Relaxed surfaces of Sr3InO (Pm-3m)

Miller indices refer to the conventional cell with roughly a = 5.2 Å. A slab's termination, or an adsorbate's site, needn't be the most stable one. Unless it was free, the lattice is the bulk crystal's, which may come from another functional.

A (100) slab (4 In, 4 O and 12 Sr atoms, net moment 0.2 μB), relaxed in r2SCAN with the first 10 atoms held:
20
Lattice="5.2487 0 0 0 5.2487 0 0 0 33.3137" pbc="T T F"
Sr 2.624 0 12.816
Sr 0 2.624 12.816
O 2.624 2.624 12.816
In 0 0 15.382
Sr 2.624 2.624 15.378
Sr 2.624 0 17.931
Sr 0 2.624 17.931
O 2.624 2.624 17.931
In 0 0 20.48
Sr 2.624 2.624 20.485
Sr 2.624 0 7.687
Sr 0 2.624 7.687
O 2.624 2.624 7.798
In 0 0 10.131
Sr 2.624 2.624 10.246
Sr 2.624 0 22.993
Sr 0 2.624 22.993
O 2.624 2.624 23.093
In 0 0 25.275
Sr 2.624 2.624 25.631

A (221) slab (12 In, 12 O and 36 Sr atoms, net moment 2.4 μB), relaxed in r2SCAN:
60
Lattice="7.4227 0 0 0 21.7672 0 0 0 25.8668" pbc="T T F"
Sr 3.418 15.063 7.994
Sr 6.254 17.461 7.974
Sr 2.314 6.743 8.116
O 7.378 1.521 8.209
Sr 7.318 3.771 8.382
In 3.649 3.616 8.748
In 7.373 14.29 8.666
Sr 5.603 0.526 9.134
Sr 1.758 0.586 9.128
O 4.213 16.869 9.231
O 0.438 6.107 9.467
Sr 1.741 11.478 9.692
Sr 5.498 11.559 9.667
Sr 3.625 19.09 10.144
Sr 7.268 8.307 10.346
In 7.421 19.347 10.346
In 3.645 8.611 10.508
Sr 5.434 15.973 11.142
Sr 1.686 16.061 11.14
O 3.668 21.594 11.095
Sr 5.469 5.374 11.179
O 7.315 10.815 11.175
Sr 1.799 5.332 11.3
Sr 3.719 2.24 11.922
In 7.358 2.339 12.03
In 3.597 13.169 12.216
Sr 7.343 13.114 12.318
Sr 5.479 21.014 12.745
Sr 1.813 21.082 12.726
O 3.766 4.682 12.933
O 7.392 15.566 12.933
Sr 1.813 10.05 13.141
Sr 5.479 10.117 13.122
Sr 7.343 18.017 13.549
In 3.597 17.962 13.65
In 7.358 7.026 13.837
Sr 3.719 7.125 13.945
Sr 1.799 4.033 14.567
Sr 5.469 3.991 14.687
Sr 1.686 15.07 14.727
Sr 5.434 15.158 14.724
O 7.315 20.316 14.692
O 3.668 9.538 14.772
In 3.645 0.754 15.359
Sr 7.268 1.058 15.521
In 7.421 11.784 15.52
Sr 3.625 12.041 15.723
Sr 5.498 19.573 16.199
Sr 1.741 19.654 16.174
O 0.438 3.258 16.4
O 4.213 14.263 16.636
Sr 1.758 8.778 16.739
Sr 5.603 8.839 16.733
In 3.649 5.748 17.119
In 7.373 16.842 17.201
Sr 7.318 5.593 17.484
O 7.378 7.844 17.658
Sr 2.314 2.621 17.751
Sr 6.254 13.671 17.893
Sr 3.418 16.069 17.873

A (210) slab (12 In, 12 O and 36 Sr atoms), relaxed in r2SCAN with the first 20 atoms held:
60
Lattice="5.2487 0 0 0 22.998 0 0 0 28.2445" pbc="T T F"
In 0 2.164 12.376
Sr 2.624 7.902 12.37
In 0 13.663 12.376
Sr 2.624 19.401 12.37
Sr 2.624 4.432 13.539
Sr 0 10.181 13.539
O 2.624 10.181 13.539
Sr 2.624 15.931 13.539
Sr 0 21.68 13.539
O 2.624 21.68 13.539
Sr 2.624 0.962 14.709
In 0 6.699 14.703
Sr 2.624 12.461 14.709
In 0 18.198 14.703
Sr 0 3.234 15.874
O 2.624 3.234 15.874
Sr 2.624 8.983 15.874
Sr 0 14.733 15.874
O 2.624 14.733 15.874
Sr 2.624 20.482 15.874
Sr 2.624 10.431 7.831
Sr 2.624 21.93 7.831
In 0 4.559 8.026
In 0 16.058 8.026
Sr 0 1.18 8.934
Sr 2.624 6.709 8.889
Sr 0 12.679 8.934
Sr 2.624 18.208 8.889
O 2.624 0.923 9.045
O 2.624 12.422 9.045
In 0 9.132 9.879
In 0 20.631 9.879
Sr 2.624 3.293 9.987
Sr 2.624 14.792 9.987
O 2.624 5.654 11.183
O 2.624 17.153 11.183
Sr 0 5.607 11.291
Sr 2.624 11.389 11.273
Sr 0 17.106 11.291
Sr 2.624 22.888 11.273
Sr 2.624 5.541 16.915
Sr 2.624 17.04 16.915
In 0 11.225 17.121
In 0 22.724 17.121
Sr 0 7.797 18.151
Sr 0 19.296 18.151
Sr 2.624 2.165 18.318
O 2.624 7.72 18.331
Sr 2.624 13.664 18.318
O 2.624 19.219 18.331
In 0 4.453 19.147
In 0 15.952 19.147
Sr 2.624 10.171 19.423
Sr 2.624 21.67 19.423
O 2.624 0.826 20.28
O 2.624 12.325 20.28
Sr 2.624 6.284 20.384
Sr 2.624 17.783 20.384
Sr 0 1.165 20.577
Sr 0 12.664 20.577

A (221) slab (12 In, 12 O and 36 Sr atoms), relaxed in r2SCAN with the first 20 atoms held:
60
Lattice="7.4227 0 0 0 21.7672 0 0 0 24.9931" pbc="T T F"
In 0 2.286 11.191
Sr 3.711 2.282 11.189
Sr 0 13.165 11.189
In 3.711 13.17 11.191
O 3.711 4.682 12.06
Sr 1.856 10.124 12.06
Sr 5.567 10.124 12.06
O 0 15.566 12.06
Sr 1.856 21.008 12.06
Sr 5.567 21.008 12.06
In 0 7.078 12.929
Sr 3.711 7.083 12.93
Sr 0 17.966 12.93
In 3.711 17.962 12.929
Sr 1.856 4.049 13.804
Sr 5.567 4.049 13.804
O 3.711 9.491 13.804
Sr 1.856 14.933 13.804
Sr 5.567 14.933 13.804
O 0 20.375 13.804
Sr 0 4.312 7.261
Sr 3.711 15.196 7.261
In 3.711 3.466 7.764
In 0 14.35 7.764
Sr 1.873 0.602 8.633
Sr 5.549 0.602 8.633
Sr 1.838 11.486 8.633
Sr 5.585 11.486 8.633
O 0 5.886 8.886
O 3.711 16.77 8.886
Sr 0 8.221 9.238
Sr 3.711 19.105 9.238
In 3.711 8.544 9.507
In 0 19.427 9.507
O 0 10.836 10.157
O 3.711 21.719 10.157
Sr 1.877 5.318 10.264
Sr 5.546 5.318 10.264
Sr 1.834 16.201 10.264
Sr 5.588 16.201 10.264
Sr 0 0.987 14.431
Sr 3.711 11.871 14.431
In 3.711 1.034 14.595
In 0 11.917 14.595
O 0 3.221 15.61
O 3.711 14.104 15.61
Sr 1.826 8.941 15.759
Sr 5.597 8.941 15.759
Sr 1.886 19.825 15.759
Sr 5.537 19.825 15.759
In 3.711 5.516 16.351
In 0 16.399 16.351
Sr 0 5.882 16.737
O 0 8.096 16.737
Sr 3.711 16.765 16.737
O 3.711 18.979 16.737
Sr 1.819 2.574 17.111
Sr 5.603 2.574 17.111
Sr 1.892 13.457 17.111
Sr 5.531 13.457 17.111

A (211) slab (20 In, 20 O and 60 Sr atoms, net moment 1.4 μB), relaxed in r2SCAN with the first 32 atoms held:
100
Lattice="11.7364 0 0 4.6946 22.5137 0 0 0 26.0708" pbc="T T F"
Sr 2.347 2.08 11.967
O 8.215 2.08 11.967
In 11.736 4.903 11.963
O 3.521 7.709 11.967
Sr 9.389 7.709 11.967
In 7.042 10.515 11.971
Sr 4.695 13.337 11.967
O 10.563 13.337 11.967
In 14.084 16.16 11.963
O 5.868 18.966 11.967
Sr 11.736 18.966 11.967
In 9.389 21.772 11.971
Sr 5.868 2.57 13.034
Sr 3.521 5.388 13.032
Sr 12.91 8.198 13.034
Sr 10.563 11.009 13.035
Sr 8.215 13.827 13.034
Sr 5.868 16.645 13.032
Sr 15.257 19.455 13.034
Sr 12.91 22.265 13.035
In 11.736 0.237 14.104
O 3.521 3.059 14.1
Sr 9.389 3.059 14.1
In 7.042 5.882 14.096
Sr 4.695 8.688 14.1
O 10.563 8.688 14.1
In 14.084 11.494 14.104
O 5.868 14.316 14.1
Sr 11.736 14.316 14.1
In 9.389 17.139 14.096
Sr 7.042 19.945 14.1
O 12.91 19.945 14.1
O 12.617 5.591 8.286
O 7.903 11.184 8.289
O 14.955 16.788 8.268
Sr 1.187 3.425 8.685
Sr 8.182 9.01 8.747
Sr 3.522 14.61 8.725
Sr 12.89 17.453 8.746
Sr 10.549 6.274 8.797
Sr 5.831 11.863 8.776
Sr 10.504 20.084 8.812
Sr 3.282 0.575 8.888
Sr 2.333 6.728 9.602
Sr 9.364 12.344 9.566
Sr 4.655 17.959 9.552
Sr 7.089 1.138 9.884
In 4.645 3.724 9.896
In 13.896 20.789 9.903
O 1.245 1.121 10.005
O 8.25 6.794 10.041
In 11.654 9.513 9.99
In 6.941 15.094 9.964
O 10.565 18.074 10.022
O 3.545 12.413 10.051
Sr 10.642 1.542 10.91
Sr 8.147 4.49 10.877
Sr 5.893 7.165 10.909
Sr 3.453 10.083 10.899
Sr 12.934 12.805 10.904
Sr 10.458 15.703 10.898
Sr 8.19 18.415 10.948
Sr 5.742 21.28 10.94
Sr 1.219 3.537 15.095
Sr 10.504 6.303 15.131
Sr 8.142 9.145 15.138
Sr 5.865 11.967 15.063
Sr 3.472 14.806 15.107
Sr 12.899 17.603 15.085
Sr 10.502 20.441 15.126
Sr 3.586 0.73 15.157
In 7.2 1.233 16.121
In 2.367 6.977 16.111
In 4.754 18.184 16.143
O 8.142 20.843 16.122
Sr 11.584 9.547 16.232
In 9.476 12.595 16.162
O 10.722 4.071 16.347
O 5.914 9.771 16.328
Sr 6.861 15.156 16.281
O 12.892 15.31 16.284
Sr 13.925 20.783 16.289
Sr 4.61 3.959 16.572
Sr 3.671 10.121 17.242
Sr 10.666 15.814 17.223
Sr 10.593 1.839 17.253
Sr 8.233 18.766 17.345
Sr 6.036 21.397 17.253
Sr 12.857 13.095 17.35
Sr 8.126 4.469 17.514
Sr 5.842 7.28 17.492
O 6.041 5.105 17.867
In 9.295 7.782 18.112
In 4.421 13.305 18.073
In 11.559 18.993 18.145
In 2.183 2.011 18.178
Sr 12.067 5.263 18.215
Sr 7.329 10.972 18.224
Sr 14.447 16.599 18.318
Sr 10.079 22.384 18.579

A (110) slab (12 In, 12 O and 36 Sr atoms, net moment 0.3 μB), relaxed in r2SCAN with the first 28 atoms held:
60
Lattice="7.4227 0 0 0 20.4624 0 0 0 26.5341" pbc="T T F"
Sr 1.856 2.558 11.411
Sr 5.567 2.558 11.411
Sr 1.856 7.673 11.411
Sr 5.567 7.673 11.411
Sr 1.856 12.789 11.411
Sr 5.567 12.789 11.411
Sr 1.856 17.905 11.411
Sr 5.567 17.905 11.411
O 3.711 2.558 13.267
In 0 5.125 13.267
Sr 3.711 5.12 13.267
O 3.711 7.673 13.267
In 0 10.222 13.267
Sr 3.711 10.227 13.267
O 3.711 12.789 13.267
In 0 15.356 13.267
Sr 3.711 15.351 13.267
O 3.711 17.905 13.267
In 0 20.453 13.267
Sr 3.711 20.458 13.267
Sr 1.856 2.558 15.123
Sr 5.567 2.558 15.123
Sr 1.856 7.673 15.123
Sr 5.567 7.673 15.123
Sr 1.856 12.789 15.123
Sr 5.567 12.789 15.123
Sr 1.856 17.905 15.123
Sr 5.567 17.905 15.123
Sr 1.825 7.859 7.784
Sr 5.598 7.859 7.784
Sr 1.837 12.787 7.777
Sr 5.586 12.787 7.777
Sr 1.826 17.711 7.783
Sr 5.597 17.711 7.783
Sr 0 0.334 9.23
Sr 0 4.791 9.24
O 0 7.826 9.395
In 3.711 10.309 9.445
In 3.711 15.269 9.442
O 0 17.748 9.387
In 3.711 5.375 9.543
O 0 12.788 9.457
In 3.711 20.204 9.536
Sr 0 10.277 9.761
Sr 0 15.299 9.761
O 0 2.559 9.921
O 0 7.909 16.632
O 0 12.809 16.566
O 0 17.752 16.568
In 3.711 15.338 16.75
In 3.711 10.231 16.754
In 3.711 0.155 16.983
In 3.711 4.972 17.004
Sr 0 10.357 17.108
Sr 0 15.298 17.091
O 0 2.228 17.228
Sr 0 20.063 17.196
Sr 0 5.836 17.573
Sr 1.825 2.54 18.697
Sr 5.598 2.54 18.697

A (320) slab (16 In, 16 O and 48 Sr atoms, net moment 1.1 μB), relaxed in r2SCAN with the first 24 atoms held:
80
Lattice="5.2487 0 0 0 37.5561 0 0 0 26.8502" pbc="T T F"
Sr 2.624 6.163 11.997
In 0 15.545 11.986
Sr 2.624 24.942 11.997
In 0 34.323 11.986
Sr 0 0.366 12.708
O 2.624 0.366 12.708
Sr 2.624 9.755 12.708
Sr 0 19.144 12.708
O 2.624 19.144 12.708
Sr 2.624 28.533 12.708
In 0 3.965 13.431
Sr 2.624 13.347 13.419
In 0 22.744 13.431
Sr 2.624 32.125 13.419
Sr 0 7.555 14.138
O 2.624 7.555 14.138
Sr 2.624 16.944 14.138
Sr 0 26.333 14.138
O 2.624 26.333 14.138
Sr 2.624 35.722 14.138
In 0 11.144 14.845
In 0 29.922 14.845
Sr 2.624 1.762 14.857
Sr 2.624 20.54 14.857
Sr 2.624 2.789 7.855
In 0 31.637 8.079
Sr 0 35.287 8.186
Sr 0 16.459 8.334
Sr 2.624 6.692 8.395
Sr 2.624 25.514 8.52
O 2.624 35.122 8.64
O 2.624 16.217 8.678
Sr 2.624 29.441 9.127
Sr 2.624 10.465 9.19
In 0 1.266 9.361
In 0 19.869 9.362
O 2.624 4.668 9.714
Sr 2.624 33.102 9.761
Sr 0 4.639 9.947
Sr 2.624 14.238 9.86
Sr 0 23.354 9.862
O 2.624 23.634 9.935
In 0 8.298 10.322
In 0 27.064 10.35
Sr 2.624 36.676 10.37
Sr 2.624 17.775 10.478
O 2.624 11.851 11.2
Sr 2.624 21.365 11.219
O 2.624 30.616 11.305
Sr 2.624 2.579 11.424
Sr 0 11.929 11.365
Sr 0 30.719 11.354
Sr 2.624 5.341 15.443
Sr 0 14.735 15.481
Sr 0 33.54 15.482
O 2.624 33.636 15.534
O 2.624 14.837 15.633
Sr 2.624 24.124 15.616
Sr 2.624 8.812 16.428
Sr 2.624 27.698 16.405
In 0 37.204 16.445
In 0 18.372 16.557
Sr 0 3.268 16.914
O 2.624 21.854 16.912
Sr 2.624 12.375 16.977
Sr 0 22.127 16.976
Sr 2.624 31.218 17.09
O 2.624 3.238 17.15
In 0 6.645 17.5
In 0 25.603 17.493
Sr 2.624 16.176 17.671
Sr 2.624 34.852 17.696
O 2.624 10.412 18.177
O 2.624 29.185 18.197
Sr 2.624 19.995 18.348
Sr 2.624 1.173 18.427
Sr 0 10.121 18.51
Sr 0 29.066 18.658
In 0 32.68 18.767
Sr 2.624 5.088 19.007

A (320) slab (16 In, 16 O and 48 Sr atoms), relaxed in r2SCAN with the first 30 atoms held:
80
Lattice="5.2487 0 0 0 37.5561 0 0 0 26.1276" pbc="T T F"
Sr 0 6.381 11.278
O 2.624 6.381 11.278
Sr 2.624 15.77 11.278
Sr 0 25.16 11.278
O 2.624 25.16 11.278
Sr 2.624 34.549 11.278
Sr 2.624 0.589 11.997
In 0 9.971 11.986
Sr 2.624 19.367 11.997
In 0 28.749 11.986
Sr 2.624 4.181 12.708
Sr 0 13.57 12.708
O 2.624 13.57 12.708
Sr 2.624 22.959 12.708
Sr 0 32.348 12.708
O 2.624 32.348 12.708
Sr 2.624 7.773 13.419
In 0 17.169 13.431
Sr 2.624 26.551 13.419
In 0 35.947 13.431
Sr 0 1.98 14.138
O 2.624 1.98 14.138
Sr 2.624 11.369 14.138
Sr 0 20.758 14.138
O 2.624 20.758 14.138
Sr 2.624 30.147 14.138
In 0 5.57 14.845
In 0 24.348 14.845
Sr 2.624 14.966 14.857
Sr 2.624 33.744 14.857
Sr 2.624 16.073 7.773
Sr 2.624 34.851 7.773
In 0 7.27 8.011
In 0 26.048 8.011
Sr 0 10.916 8.193
Sr 0 29.694 8.193
Sr 2.624 1.212 8.418
Sr 2.624 19.99 8.418
O 2.624 10.763 8.638
O 2.624 29.541 8.638
Sr 2.624 5.1 9.122
Sr 2.624 23.878 9.122
In 0 14.496 9.296
In 0 33.274 9.296
O 2.624 17.892 9.648
O 2.624 36.67 9.648
Sr 2.624 8.734 9.766
Sr 2.624 27.512 9.766
Sr 0 17.882 9.91
Sr 0 36.661 9.91
In 0 2.721 10.357
Sr 2.624 12.301 10.373
In 0 21.499 10.357
Sr 2.624 31.079 10.373
Sr 0 9.196 15.501
Sr 0 27.975 15.501
Sr 2.624 18.548 15.633
Sr 2.624 37.326 15.633
O 2.624 9.284 15.673
O 2.624 28.062 15.673
Sr 2.624 3.356 16.371
Sr 2.624 22.134 16.371
In 0 12.809 16.544
In 0 31.587 16.544
O 2.624 16.296 16.9
O 2.624 35.074 16.9
Sr 2.624 6.894 16.988
Sr 0 16.558 16.972
Sr 2.624 25.672 16.988
Sr 0 35.336 16.972
In 0 1.272 17.476
In 0 20.05 17.476
Sr 2.624 10.664 17.684
Sr 2.624 29.442 17.684
O 2.624 4.914 18.17
O 2.624 23.692 18.17
Sr 2.624 14.485 18.388
Sr 2.624 33.263 18.388
Sr 0 4.678 18.519
Sr 0 23.456 18.519
